Relaxed structures from a DFT study of interstitial H near the interface of HfO2 on Si(001)

They can include metastable forms and reference structures, such as a clean host or a free molecule. Learned potentials proposed many of the starting structures, and made any amorphous part.

A periodic cell (H5Hf39O90Si104, net moment 1 μB), relaxed in HSE06:
238
Lattice="10.8885 0 0 0 10.8885 0 -0.3885 -0.5417 31.6355" pbc="T T T"
O 1.338 9.349 0.184
O 1.189 4.135 0.306
Si 7.641 8.39 0.398
Si 0.169 10.479 0.408
Si 5.374 10.72 0.446
Si 2.408 3.07 0.557
Si 5.838 4.967 0.738
Si 10.872 5.184 0.662
Si 2.397 8.222 0.711
Si 7.45 3.178 0.771
Si 1.238 1.311 1.69
Si 9.333 9.478 1.703
Si 6.542 1.335 1.87
Si 9.309 4.028 1.943
Si 3.98 4.101 1.938
Si 6.698 6.795 1.903
Si 3.935 9.506 1.891
Si 1.142 6.743 1.98
Si 8.022 -0.024 3.123
Si 2.553 0.014 3.185
Si 10.73 2.599 3.154
Si 5.285 8.123 3.235
Si 10.629 8.148 3.208
Si 5.218 2.655 3.296
Si 2.591 5.438 3.279
Si 8.051 5.472 3.303
Si 9.36 1.3 4.549
Si 1.195 4.01 4.534
Si 1.159 9.518 4.523
Si 6.671 9.51 4.532
Si 3.874 1.312 4.636
Si 6.63 4.061 4.578
Si 3.915 6.802 4.627
Si 9.384 6.802 4.662
Si 5.293 -0.049 5.918
Si 10.702 -0.043 5.926
Si 8.005 2.684 5.907
Si 10.76 5.393 5.927
Si 2.519 8.163 5.92
Si 7.988 8.164 5.949
Si 2.525 2.69 5.957
Si 5.27 5.412 5.954
Si 1.162 1.325 7.29
Si 6.641 1.323 7.284
Si 3.901 4.048 7.311
Si 9.369 4.045 7.264
Si 1.204 6.767 7.303
Si 6.634 6.789 7.29
Si 3.911 9.494 7.27
Si 9.352 9.499 7.316
Si 2.552 -0.03 8.612
Si 5.277 2.68 8.649
Si 10.706 2.693 8.644
Si 8.015 5.42 8.608
Si 5.252 8.127 8.639
Si 7.986 -0.033 8.67
Si 2.554 5.409 8.681
Si 10.711 8.121 8.655
Si 3.886 1.318 9.995
Si 9.354 1.344 10.008
Si 1.173 4.037 10.028
Si 6.66 4.073 9.965
Si 9.354 6.748 10.014
Si 3.934 6.763 10.027
Si 1.213 9.494 9.976
Si 6.597 9.483 10.013
Si -0.136 -0.018 11.319
Si 8.012 2.744 11.342
Si 2.559 8.137 11.346
Si 7.941 8.077 11.347
Si 5.223 -0.039 11.365
Si 2.538 2.666 11.377
Si 5.305 5.384 11.363
Si 10.714 5.402 11.4
Si 6.572 1.421 12.621
Si 9.35 9.485 12.567
Si 3.93 4.023 12.705
Si 1.239 6.763 12.712
Si 1.186 1.315 12.769
Si 9.356 4.054 12.792
Si 6.625 6.71 12.79
Si 3.88 9.475 12.758
Si 7.991 0.04 13.787
Si 10.679 8.135 13.938
Si -0.122 2.718 14.147
Si 5.264 2.702 14.122
Si 2.652 5.413 14.074
Si 5.222 8.081 14.098
Si 2.52 -0.057 14.152
Si 7.981 5.354 14.211
Si 6.7 9.561 15.114
Si 9.247 1.314 15.275
Si 9.472 6.752 15.396
Si 1.108 9.405 15.404
Si 1.317 4.086 15.482
Si 3.992 1.293 15.557
Si 6.565 4.01 15.62
Si 3.932 6.743 15.594
Si 8.129 8.336 16.416
Si 10.328 10.596 16.541
Si 1.987 7.609 16.622
Si 5.58 -0.068 16.718
Si 0.344 5.856 16.693
Si 7.681 2.264 16.755
H 4.453 2.122 16.938
Si 2.923 3.022 16.906
Si 5.122 5.259 17.093
O 9.183 9.485 17.183
O 6.689 1.033 17.281
O 6.992 7.672 17.323
O 3.898 4.207 17.563
H 8.374 2.804 17.948
O 10.597 0.419 18.003
H 2.196 8.045 18.021
O 5.012 9.885 17.956
O -0.024 5.41 18.2
O 2.364 2.328 18.266
O 5.736 5.789 18.517
Hf 5.983 8.004 19.028
Hf 9.231 10.235 19.293
Hf 1.003 1.403 19.446
O 7.726 8.981 19.411
O 1.683 10.308 19.532
O 3.912 7.901 19.578
Hf 3.687 10.006 19.706
O 10.58 2.841 19.778
O 8.087 0.893 19.89
O 4.337 1.068 19.947
O 8.587 6.151 19.857
O 5.971 3.024 20.036
Hf 10.12 4.86 19.953
Hf 3.944 3.178 20.233
O 10.114 8.76 20.302
O 2.486 4.571 20.501
Hf 6.835 4.962 20.454
O 8.511 3.779 20.643
O 5.495 9.735 20.622
O 6.526 7.128 20.739
O 10.496 0.387 20.762
Hf 6.25 0.894 20.783
O 2.094 1.986 21.055
O 4.819 5.067 21.059
Hf 3.341 6.627 21.138
Hf 8.385 7.856 21.169
Hf 9.214 2.014 21.371
O 0.339 5.285 21.538
Hf 0.858 9.588 21.469
O 1.52 7.654 21.577
O 2.947 10.08 21.626
O 7.618 9.901 21.895
O 7.319 1.938 22.19
O 4.048 2.89 22.251
Hf 1.657 3.823 22.287
O 4.424 7.678 22.327
O 9.141 6.367 22.425
O 6.905 4.947 22.5
O 5.243 0.475 22.648
O -0.221 2.828 22.554
Hf 3.195 0.872 22.741
O 10.189 8.749 22.846
Hf 5.703 9.118 22.759
O 3.041 5.45 22.936
Hf 0.161 6.778 22.998
Hf 5.019 4.545 23.23
O 7.422 7.972 23.246
O 1.085 -0.234 23.256
O 9.241 0.768 23.394
O 2.039 2.266 23.671
Hf 8.622 9.764 23.717
Hf 7.845 6.018 24.024
Hf 0.214 1.488 24.085
Hf 6.775 1.498 24.1
O 0.87 5.056 24.059
O 1.637 7.741 24.347
O 5.972 3.252 24.411
O 6.68 10.365 24.431
O 3.313 -0.249 24.49
O 5.746 6 24.52
O 9.941 6.659 24.843
O 4.983 8.594 24.761
Hf 2.619 6.007 24.949
O 3.674 4.262 25.09
O 8.556 4.427 25.225
Hf 1.668 9.59 25.263
O 0.256 2.866 25.541
O 5.132 1.34 25.602
O 8.868 9.617 25.706
O 0.74 0.413 25.788
O 7.991 1.52 25.766
Hf 10.525 4.81 25.772
O 7.664 7.051 25.847
Hf 4.796 10.277 25.895
Hf 5.689 7.26 26.108
Hf 4.395 3.01 26.398
O 1.422 5.669 26.548
O 3.669 6.838 26.491
Hf 9.425 7.778 26.571
O 0.355 8.727 26.729
O 3.066 9.499 26.781
Hf 7.817 3.29 26.862
O 5.955 4.179 26.911
O 6.235 9.193 27.055
Hf 8.032 -0.133 27.316
O 2.529 2.7 27.346
Hf 0.501 1.832 27.359
O 9.796 3.394 27.361
O 9.912 5.998 27.515
O 4.519 0.313 27.948
O 9.842 0.5 27.864
O 7.127 1.697 28.033
Hf 2.351 6.661 28.121
O 6.125 6.73 28.125
O 8.922 8.908 28.214
O 1.452 0.221 28.549
O 7.841 4.325 28.745
O 3.693 5.281 28.683
Hf -0.052 9.728 28.692
O 4.751 2.943 28.778
Hf 3.137 9.93 28.797
Hf 5.868 4.881 28.895
Hf 10.112 4.63 29.026
O 1.659 8.46 28.988
O 0.551 2.98 29.087
O 6.955 -0.45 29.186
Hf 2.525 3.616 29.165
O 1.224 5.362 29.187
Hf 6.37 8.48 29.184
Hf 5.659 1.158 29.281
O 4.393 8.454 29.257
O 7.487 7.371 30.509
O 10.236 10.238 30.525
O 4.464 -0.015 30.667
O 2.775 2.437 30.76
O 5.381 4.84 30.814
H 7.276 2.294 30.929
O 9.792 5.108 30.922
H 2.661 7.003 31.193
O 6.099 9.029 31.609

A periodic cell (H5Hf39O90Si104, charge -1), relaxed in HSE06:
238
Lattice="10.8885 0 0 0 10.8885 0 -0.3885 -0.5417 31.6355" pbc="T T T"
O 6.59 9.662 0.116
O 1.415 9.403 0.179
O 1.232 4.179 0.335
Si 7.687 8.435 0.432
Si 0.208 10.49 0.406
Si 2.425 3.082 0.591
Si 5.514 10.831 0.573
Si 5.889 4.98 0.743
Si 0.012 5.219 0.669
Si 2.475 8.28 0.721
Si 7.522 3.21 0.817
Si 1.254 1.334 1.712
Si 9.397 9.496 1.736
Si 4.029 4.116 1.946
Si 6.734 6.823 1.912
Si 4 9.575 1.913
Si 6.652 1.405 2.001
Si 9.359 4.077 1.989
Si 1.198 6.79 1.969
Si 8.112 0.003 3.186
Si 2.592 0.052 3.207
Si 10.771 2.635 3.187
Si 5.328 8.162 3.249
Si 10.692 8.176 3.233
Si 2.638 5.473 3.275
Si 8.087 5.518 3.33
Si 5.266 2.712 3.353
Si 1.244 4.052 4.549
Si 9.423 1.338 4.602
Si 6.673 4.117 4.621
Si 3.956 6.839 4.636
Si 6.719 9.541 4.557
Si 1.207 9.556 4.551
Si 3.91 1.353 4.663
Si 9.427 6.843 4.683
Si 5.333 -0.014 5.936
Si 8.045 2.722 5.935
Si 10.8 5.428 5.943
Si 2.563 8.196 5.939
Si 10.759 -0.008 5.966
Si 2.564 2.734 5.983
Si 5.307 5.463 5.983
Si 8.032 8.201 5.977
Si 1.208 1.367 7.321
Si 6.675 1.362 7.306
Si 3.941 4.094 7.334
Si 9.409 4.084 7.285
Si 1.24 6.805 7.32
Si 6.672 6.834 7.317
Si 3.95 9.53 7.289
Si 9.391 9.539 7.341
Si 2.593 0.007 8.635
Si 8.049 5.457 8.626
Si 8.021 0.007 8.69
Si 5.309 2.718 8.671
Si 10.741 2.731 8.666
Si 2.589 5.453 8.701
Si 5.287 8.169 8.663
Si 10.746 8.157 8.675
Si 3.919 1.355 10.018
Si 9.384 1.385 10.03
Si 1.211 4.074 10.041
Si 6.689 4.114 9.983
Si 9.386 6.785 10.03
Si 1.244 9.535 9.993
Si 6.627 9.528 10.031
Si 3.962 6.811 10.053
Si -0.104 0.023 11.338
Si 5.252 -0.001 11.388
Si 2.568 2.705 11.398
Si 8.03 2.778 11.359
Si -0.139 5.435 11.403
Si 5.329 5.422 11.38
Si 7.968 8.117 11.354
Si 2.585 8.188 11.373
Si 6.585 1.465 12.645
Si 9.372 9.526 12.572
Si 3.962 4.055 12.727
Si 1.262 6.798 12.718
Si 1.217 1.352 12.795
Si 9.392 4.084 12.786
Si 6.646 6.76 12.796
Si 3.9 9.53 12.79
Si 8.004 0.073 13.794
Si 10.698 8.172 13.935
Si 2.67 5.445 14.08
Si 5.239 8.122 14.119
Si 2.559 0.007 14.203
Si -0.108 2.749 14.163
Si 5.252 2.706 14.164
Si 8.019 5.394 14.179
Si 6.689 9.634 15.135
Si 9.257 1.336 15.29
Si 9.467 6.802 15.385
Si 1.129 9.435 15.396
Si 1.327 4.129 15.491
Si 3.924 1.332 15.636
Si 6.623 4.054 15.572
Si 3.95 6.763 15.606
Si 8.099 8.366 16.417
Si 10.333 10.593 16.53
Si 1.997 7.64 16.615
Si 5.548 0.007 16.743
Si 0.34 5.898 16.672
Si 7.69 2.314 16.757
Si 2.9 3.055 16.937
Si 5.198 5.263 17.056
O 9.188 9.484 17.173
O 6.63 1.147 17.278
O 6.963 7.697 17.313
O 4.082 4.096 17.469
H 8.392 2.848 17.946
O 10.62 0.396 17.987
H 2.177 8.076 18.015
O 5.064 9.897 17.954
H 2.728 0.332 18.192
O -0.028 5.433 18.168
O 2.343 2.654 18.411
O 5.767 5.779 18.496
Hf 5.949 8.055 19.037
Hf 9.269 10.183 19.3
Hf 1.114 1.265 19.369
O 7.739 8.954 19.413
O 3.864 7.89 19.539
Hf 3.561 10.038 19.599
O 10.632 2.755 19.73
O 1.502 10.081 19.669
O 8.082 0.829 19.824
Hf 10.134 4.774 19.892
O 8.6 6.105 19.868
O 4.299 1.067 20.04
O 5.938 3.01 19.982
Hf 3.905 3.172 20.168
O 10.084 8.681 20.332
Hf 6.815 4.937 20.395
O 8.498 3.718 20.521
O 2.451 4.579 20.508
O 5.443 9.715 20.55
Hf 6.24 0.846 20.738
O 6.501 7.112 20.71
O 10.478 0.341 20.76
O 2.063 1.936 21.04
O 4.794 5.048 21.009
Hf 3.309 6.595 21.094
Hf 8.37 7.788 21.155
Hf 9.233 1.977 21.272
O 0.273 5.203 21.527
Hf 0.82 9.499 21.51
O 1.484 7.569 21.602
O 2.919 10.079 21.618
O 7.553 9.875 21.895
O 7.34 1.903 22.108
O 3.994 2.891 22.218
Hf 1.629 3.762 22.259
O 4.394 7.635 22.293
O 6.877 4.94 22.442
O 9.094 6.302 22.443
O -0.259 2.76 22.54
O 5.263 0.473 22.625
Hf 3.222 0.876 22.664
Hf 5.655 9.082 22.693
O 3.02 5.404 22.926
O 10.104 8.657 22.858
Hf 0.113 6.694 22.991
Hf 5.005 4.5 23.178
O 7.36 7.928 23.238
O 0.986 -0.354 23.324
O 9.161 0.72 23.439
O 1.998 2.188 23.64
Hf 8.565 9.7 23.705
Hf 6.814 1.47 24.019
O 0.834 4.985 24.043
Hf 7.785 5.973 24.007
Hf 0.171 1.422 24.067
O 6.046 3.226 24.291
O 1.599 7.665 24.349
O 3.289 -0.274 24.437
O 6.616 10.344 24.446
O 5.685 5.954 24.502
O 4.943 8.549 24.718
O 9.9 6.597 24.845
Hf 2.592 5.923 24.915
O 3.651 4.171 25.086
O 8.507 4.383 25.206
Hf 1.628 9.553 25.186
O 0.195 2.804 25.525
O 5.104 1.359 25.564
O 8.809 9.565 25.698
O 0.731 0.376 25.801
O 7.953 1.48 25.77
Hf 10.469 4.747 25.753
Hf 4.806 10.272 25.796
O 7.603 6.994 25.853
Hf 5.624 7.231 26.079
Hf 4.306 2.939 26.444
O 1.375 5.56 26.515
O 3.615 6.76 26.485
Hf 9.379 7.73 26.548
O 0.305 8.689 26.701
O 3.069 9.416 26.689
Hf 7.745 3.258 26.83
O 5.88 4.133 26.891
O 6.18 9.167 27.027
Hf 7.982 -0.143 27.279
Hf 0.436 1.785 27.344
O 9.731 3.344 27.347
O 2.441 2.653 27.369
O 9.879 5.952 27.508
O 4.451 0.317 27.913
O 9.8 0.437 27.86
O 7.107 1.696 28.036
Hf 2.236 6.556 28.07
O 6.013 6.722 28.133
O 8.873 8.845 28.209
O 1.407 0.156 28.535
Hf 3.069 9.852 28.62
O 7.781 4.327 28.721
O 3.606 5.242 28.712
Hf -0.111 9.668 28.671
O 4.682 2.923 28.771
Hf 5.791 4.854 28.87
O 1.633 8.37 28.922
Hf 10.017 4.575 29.018
O 6.939 -0.459 29.135
O 0.463 2.917 29.103
Hf 2.432 3.566 29.187
O 1.136 5.294 29.183
Hf 6.382 8.479 29.153
Hf 5.609 1.131 29.259
O 4.445 8.647 29.401
O 7.48 7.422 30.535
O 10.231 10.191 30.526
O 2.737 2.405 30.775
O 5.407 4.822 30.812
O 4.704 0.227 30.867
O 9.777 5.08 30.932
H 7.376 2.288 31
H 2.737 7.051 31.209

A periodic cell (H9Hf78O180Si208, charge +1), relaxed in HSE06:
475
Lattice="10.8885 10.8885 0 -10.8885 10.8885 0 -0.3885 -0.5417 31.6355" pbc="T T T"
O 1.339 9.359 0.184
O 1.336 20.246 0.179
O 1.193 4.147 0.303
O 1.188 15.028 0.293
Si -3.242 8.391 0.406
Si 7.636 8.387 0.397
Si 0.167 10.483 0.416
Si -5.514 10.717 0.441
Si 5.364 10.71 0.446
Si 0.164 21.371 0.411
Si 2.401 3.071 0.57
Si 2.403 13.959 0.554
Si -0.018 5.188 0.67
Si 2.393 8.225 0.713
Si -5.055 15.857 0.733
Si 5.833 15.856 0.747
Si -0.02 16.072 0.655
Si 2.393 19.114 0.706
Si -3.445 14.071 0.763
Si 7.443 14.071 0.768
Si 1.232 1.313 1.693
Si -1.555 9.486 1.709
Si 9.327 9.482 1.699
Si 1.236 12.204 1.691
Si -1.583 4.03 1.942
Si 3.976 4.104 1.939
Si -4.191 6.799 1.903
Si 6.695 6.795 1.9
Si -6.955 9.507 1.884
Si 3.93 9.505 1.896
Si -4.351 12.227 1.863
Si 6.533 12.224 1.861
Si -1.582 14.919 1.936
Si 3.971 14.989 1.936
Si 1.138 6.749 1.982
Si 1.137 17.635 1.97
Si -2.869 10.874 3.126
Si 8.017 10.87 3.121
Si -0.159 2.606 3.159
Si -5.603 8.13 3.236
Si 5.286 8.125 3.239
Si -0.259 8.157 3.215
Si -8.334 10.908 3.185
Si 2.552 10.91 3.19
Si -0.158 13.496 3.156
Si -0.261 19.043 3.206
Si 2.59 5.445 3.282
Si -2.837 5.477 3.304
Si 5.216 13.549 3.294
Si -5.669 13.551 3.296
Si 2.586 16.334 3.276
Si -2.837 16.364 3.301
Si 1.195 4.019 4.535
Si -4.22 9.519 4.531
Si 1.159 9.528 4.525
Si 6.669 9.517 4.532
Si -1.529 12.197 4.549
Si 9.357 12.193 4.547
Si 1.194 14.908 4.534
Si 1.159 20.414 4.518
Si 3.914 6.809 4.631
Si -7.014 12.209 4.636
Si 3.874 12.21 4.639
Si -4.257 14.956 4.577
Si 6.629 14.956 4.574
Si 3.913 17.699 4.624
Si -1.506 6.809 4.663
Si -1.506 17.697 4.659
Si -0.127 5.402 5.93
Si 2.52 8.174 5.924
Si -5.594 10.849 5.921
Si 5.294 10.849 5.922
Si -0.186 10.855 5.93
Si 10.703 10.853 5.925
Si -2.882 13.582 5.909
Si 8.006 13.582 5.905
Si -0.128 16.291 5.93
Si 2.519 19.062 5.92
Si 2.526 2.701 5.96
Si 5.273 5.418 5.956
Si -2.902 8.175 5.951
Si 7.988 8.173 5.951
Si 2.524 13.591 5.96
Si 5.271 16.31 5.951
Si 1.163 1.334 7.287
Si -1.519 4.054 7.262
Si 3.903 4.06 7.312
Si -4.257 6.8 7.287
Si 1.205 6.778 7.303
Si 6.634 6.798 7.29
Si -6.977 9.504 7.27
Si -1.536 9.51 7.315
Si 3.912 9.505 7.272
Si 9.355 9.509 7.313
Si -4.246 12.224 7.285
Si 1.163 12.224 7.29
Si 6.643 12.226 7.283
Si -1.518 14.944 7.266
Si 3.903 14.952 7.309
Si 1.206 17.667 7.301
Si -0.177 2.706 8.643
Si -2.874 5.432 8.605
Si -5.633 8.141 8.641
Si 5.255 8.139 8.642
Si -8.336 10.869 8.615
Si 2.551 10.869 8.617
Si -0.177 13.595 8.647
Si 5.278 13.584 8.649
Si -2.873 16.32 8.611
Si 2.559 5.426 8.683
Si -0.177 8.134 8.657
Si -2.898 10.87 8.673
Si 7.992 10.872 8.669
Si -5.61 13.579 8.654
Si 2.56 16.317 8.683
Si -0.173 19.024 8.657
Si -1.527 1.36 10.008
Si -4.231 4.092 9.965
Si 1.179 4.051 10.023
Si -6.953 6.785 10.034
Si -1.535 6.76 10.008
Si 3.934 6.782 10.033
Si -9.674 9.508 9.98
Si -4.288 9.499 10.011
Si 1.212 9.505 9.98
Si 6.602 9.502 10.005
Si -7.001 12.216 9.997
Si -1.528 12.247 10.01
Si 3.889 12.221 9.991
Si 1.181 14.941 10.023
Si -4.231 14.976 9.968
Si -1.531 17.652 10.01
Si -0.13 0.001 11.328
Si -2.873 2.762 11.334
Si -2.945 8.091 11.343
Si 7.949 8.102 11.339
Si -0.133 10.884 11.328
Si -2.872 13.646 11.34
Si 2.543 2.682 11.38
Si -5.583 5.404 11.372
Si -0.169 5.417 11.391
Si 5.305 5.402 11.37
Si -8.323 8.162 11.36
Si 2.56 8.155 11.36
Si -5.661 10.862 11.371
Si 5.227 10.866 11.361
Si 2.545 13.571 11.377
Si -0.164 16.308 11.392
Si -1.536 9.489 12.568
Si 9.354 9.503 12.568
Si -4.31 12.325 12.618
Si 6.579 12.327 12.607
Si 3.935 4.033 12.708
Si 1.24 6.767 12.713
Si 3.936 14.922 12.707
Si 1.246 17.664 12.71
Si 1.196 1.334 12.778
Si -1.525 4.07 12.777
Si -4.262 6.739 12.795
Si 6.629 6.746 12.779
Si -7.002 9.497 12.78
Si 3.882 9.504 12.764
Si 1.197 12.219 12.771
Si -1.523 14.962 12.777
Si -2.911 10.922 13.786
Si 7.988 10.947 13.786
Si -0.202 8.148 13.939
Si -0.192 19.05 13.932
Si -0.126 2.739 14.15
Si 2.642 5.405 14.084
Si -5.668 8.092 14.135
Si 5.226 8.11 14.105
Si -5.614 13.601 14.125
Si -0.121 13.625 14.142
Si 5.267 13.587 14.116
Si 2.645 16.301 14.079
Si -2.893 5.377 14.192
Si -8.336 10.876 14.178
Si 2.542 10.867 14.174
Si -2.886 16.285 14.18
Si 6.679 9.614 15.13
Si -4.214 9.601 15.157
Si -1.637 12.202 15.249
Si -1.646 1.336 15.273
Si -1.42 6.771 15.394
Si -9.759 9.431 15.395
Si 1.118 9.425 15.399
Si -1.415 17.679 15.386
Si 1.303 4.088 15.516
Si 3.959 12.198 15.545
Si 1.306 14.986 15.499
Si -4.298 4.028 15.581
Si -6.965 6.719 15.617
Si 3.922 6.753 15.578
Si -6.92 12.207 15.555
Si -4.296 14.961 15.577
Si -2.778 8.342 16.425
Si 8.135 8.388 16.405
Si -0.563 10.603 16.531
Si 10.351 10.629 16.526
Si 1.99 7.628 16.622
Si 1.985 18.514 16.622
Si 0.339 5.875 16.701
Si 5.551 10.887 16.737
Si -3.193 13.203 16.689
Si 0.333 16.766 16.689
Si -5.331 10.896 16.755
Si 7.68 13.187 16.755
Si 2.935 2.989 16.891
Si 2.903 13.851 16.876
Si 5.133 5.285 17.072
Si 5.136 16.08 17.092
O -1.709 9.489 17.187
O 9.199 9.529 17.177
O 7.018 7.729 17.334
O 6.639 12.006 17.305
O -4.261 12.06 17.291
O -3.875 7.662 17.368
O 4.011 4.109 17.484
O 4.025 14.899 17.556
H -2.513 2.84 17.948
H -2.498 13.731 17.894
O -0.251 0.452 17.989
H 2.211 8.058 18.02
O -5.855 9.925 17.995
O 5.004 9.917 17.968
O -0.298 11.314 17.995
H 2.173 18.952 18.022
O -0.012 5.431 18.216
O -0.028 16.32 18.201
O -8.411 13.213 18.329
O 2.329 13.201 18.262
O -5.158 5.743 18.52
O 5.688 5.904 18.487
Hf 5.976 8.074 19.008
H -4.456 13.578 19.037
Hf -4.923 7.938 19.055
Hf -1.647 10.214 19.269
Hf 9.251 10.267 19.27
Hf 1.032 1.407 19.44
O 7.733 9.037 19.416
Hf 0.976 12.295 19.446
O -3.212 9.024 19.458
O -9.174 10.312 19.521
O 1.656 10.311 19.55
O -7.009 7.856 19.556
O 3.901 7.923 19.603
O -4.935 14.211 19.579
Hf -7.194 9.98 19.703
Hf 3.665 10.019 19.722
O -0.261 2.85 19.793
O -2.819 11.77 19.846
O -0.344 13.74 19.776
O -2.286 17.106 19.846
O -2.283 6.148 19.866
O 8.109 11.8 19.902
Hf -0.785 15.768 19.936
Hf -0.748 4.854 19.957
O -6.325 11.89 20.017
O 4.33 11.96 19.963
O 5.978 13.882 20.078
Hf 3.94 14.052 20.232
O -0.782 8.735 20.279
Hf -6.94 14.016 20.251
O -0.761 19.679 20.279
Hf -4.034 16.005 20.425
O 2.498 4.49 20.503
Hf -4.048 4.924 20.477
O 2.472 15.454 20.479
O 5.482 9.749 20.631
O -2.441 14.696 20.571
O -2.355 3.768 20.659
O 6.53 7.193 20.735
O -5.467 9.502 20.696
O -0.359 0.4 20.754
O -4.346 7.07 20.75
O -0.44 11.274 20.756
Hf 6.261 11.781 20.797
Hf -4.516 11.333 20.904
O 4.837 5.016 21.034
O -8.708 12.826 21.044
O 4.808 15.925 21.049
O 2.067 12.872 21.052
Hf 3.281 17.449 21.101
Hf 3.359 6.626 21.153
Hf -2.478 7.806 21.17
Hf -2.48 18.815 21.178
Hf -1.728 12.931 21.32
Hf -1.659 2 21.394
O 0.367 5.296 21.533
Hf -10.026 9.588 21.47
Hf 0.84 9.578 21.468
O 0.323 16.156 21.529
O 1.53 7.652 21.593
O -7.934 10.058 21.625
O 2.925 10.084 21.64
O 1.502 18.531 21.56
O -3.335 9.885 21.924
O 7.612 9.925 21.901
O -3.646 12.765 22.1
O 7.336 12.809 22.22
O -6.706 13.7 22.235
Hf 1.655 3.814 22.291
O 4.431 7.665 22.334
O 4.007 13.778 22.259
Hf 1.624 14.685 22.284
O -1.753 6.323 22.44
O -6.503 7.537 22.364
O -1.752 17.274 22.403
O -4.001 4.917 22.515
O -0.286 13.693 22.546
O -3.973 15.885 22.464
O -0.193 2.825 22.556
O -5.627 11.198 22.72
O 5.229 11.373 22.66
O -0.754 8.713 22.811
Hf 5.709 9.126 22.769
Hf -7.649 11.719 22.756
Hf 3.176 11.758 22.754
O -0.718 19.641 22.814
O 3.071 5.401 22.931
Hf -5.257 8.949 22.856
O 2.986 16.301 22.918
Hf 0.162 6.764 23.015
Hf 0.149 17.659 22.992
O 7.429 7.992 23.247
Hf -5.816 15.389 23.232
Hf 4.983 15.443 23.229
O -3.474 7.939 23.26
O -9.777 10.639 23.258
O 1.023 10.623 23.259
O -1.752 11.639 23.41
O 9.3 11.648 23.38
O 2.081 2.258 23.647
Hf 8.624 9.784 23.733
O 1.981 13.13 23.662
Hf -2.297 9.719 23.761
Hf -3.048 5.975 24.048
Hf -3.037 16.923 24.018
Hf 0.256 1.474 24.086
O 0.882 5.036 24.053
Hf -4.074 12.347 24.08
Hf 0.152 12.349 24.08
Hf 6.733 12.391 24.117
O 0.84 15.932 24.053
O 1.626 18.627 24.336
O 1.636 7.709 24.355
O 6.684 10.365 24.422
O -4.76 14.142 24.355
O 5.909 14.136 24.418
O -5.144 5.992 24.534
O 5.751 5.992 24.514
O -4.192 10.329 24.536
O -7.572 10.629 24.518
O 3.283 10.631 24.494
O -5.944 8.563 24.793
O 4.98 8.597 24.758
O -0.954 17.554 24.833
Hf 2.641 5.965 24.948
O -0.947 6.634 24.851
Hf 2.594 16.891 24.947
O 3.721 4.217 25.1
O 3.648 15.153 25.081
O -2.332 4.398 25.229
O -2.333 15.331 25.219
Hf -9.211 9.572 25.288
Hf 1.648 9.567 25.279
O 0.281 2.851 25.546
O 0.23 13.733 25.527
O 5.105 12.214 25.614
O -5.756 12.257 25.569
O -1.972 9.596 25.714
O 8.874 9.617 25.711
Hf -0.354 4.787 25.78
O -10.141 11.287 25.793
O 0.71 11.279 25.781
O -2.875 12.394 25.769
O 7.967 12.401 25.76
Hf -0.376 15.684 25.769
O -3.226 17.949 25.84
O -3.227 7.039 25.855
Hf -6.069 10.291 25.908
Hf 4.766 10.265 25.913
Hf 5.689 7.256 26.104
Hf -5.204 7.231 26.152
Hf 4.39 13.905 26.389
O 1.436 5.638 26.542
O -7.233 6.818 26.491
O 3.67 6.825 26.481
Hf -6.525 13.861 26.465
O 1.405 16.555 26.541
Hf -1.458 7.749 26.594
Hf -1.461 18.658 26.576
O 0.362 8.688 26.743
O 0.361 19.598 26.736
O -7.806 9.486 26.793
O 3.049 9.487 26.791
Hf -3.089 14.171 26.832
Hf -3.072 3.273 26.882
O -4.931 4.176 26.909
O -4.953 15.047 26.908
O -4.662 9.164 27.066
O 6.226 9.189 27.051
Hf 8.023 10.738 27.326
Hf -2.854 10.751 27.312
O 2.521 13.582 27.335
O -1.107 14.27 27.35
Hf 0.493 1.815 27.374
O 2.507 2.688 27.378
O -1.09 3.375 27.36
Hf 0.489 12.708 27.351
O -0.973 5.969 27.515
O -0.988 16.877 27.511
O -1.052 0.487 27.866
O -6.369 11.215 27.932
O -1.054 11.376 27.872
O 4.508 11.181 27.959
O -3.773 12.577 28.016
O 7.123 12.569 28.038
O -4.766 6.712 28.147
Hf 2.351 6.656 28.119
O 6.125 6.722 28.116
Hf 2.338 17.537 28.125
O -1.971 8.891 28.219
O 8.92 8.901 28.214
O 1.443 11.098 28.545
O -9.439 11.099 28.552
O 3.684 5.269 28.677
Hf -0.059 9.717 28.709
O -3.055 15.201 28.728
O 3.685 16.154 28.679
Hf -0.054 20.607 28.706
O -3.05 4.306 28.754
Hf -7.745 9.922 28.802
Hf 3.127 9.921 28.824
O -6.146 13.822 28.785
O 4.749 13.818 28.771
Hf -5.031 4.859 28.908
Hf -5.022 15.762 28.89
Hf -0.784 4.612 29.04
O -9.225 8.455 28.992
O 1.65 8.452 29.001
Hf -0.796 15.502 29.019
O 0.535 2.968 29.106
O 0.538 13.854 29.077
Hf 2.503 3.618 29.193
O 1.214 5.359 29.185
O 4.374 8.424 29.242
Hf -4.511 8.474 29.204
Hf 6.354 8.466 29.191
O -3.931 10.435 29.179
O 6.944 10.423 29.189
Hf 2.51 14.491 29.16
O 1.211 16.237 29.177
O -6.489 8.453 29.263
Hf -5.223 12.043 29.286
Hf 5.649 12.033 29.286
O -3.386 7.369 30.517
O 7.48 7.364 30.506
O -0.66 10.24 30.531
O 10.228 10.243 30.527
O 4.442 10.849 30.658
O -6.422 10.868 30.656
O -5.515 4.84 30.819
O -8.116 13.321 30.773
O 2.771 13.317 30.755
O -5.511 15.732 30.806
O -1.099 5.109 30.926
H -3.629 13.188 30.917
H 7.258 13.195 30.922
O -1.106 15.988 30.913
H 2.655 7.007 31.193
H 2.653 17.898 31.184
O -4.785 9.028 31.598
O 6.085 9.019 31.598
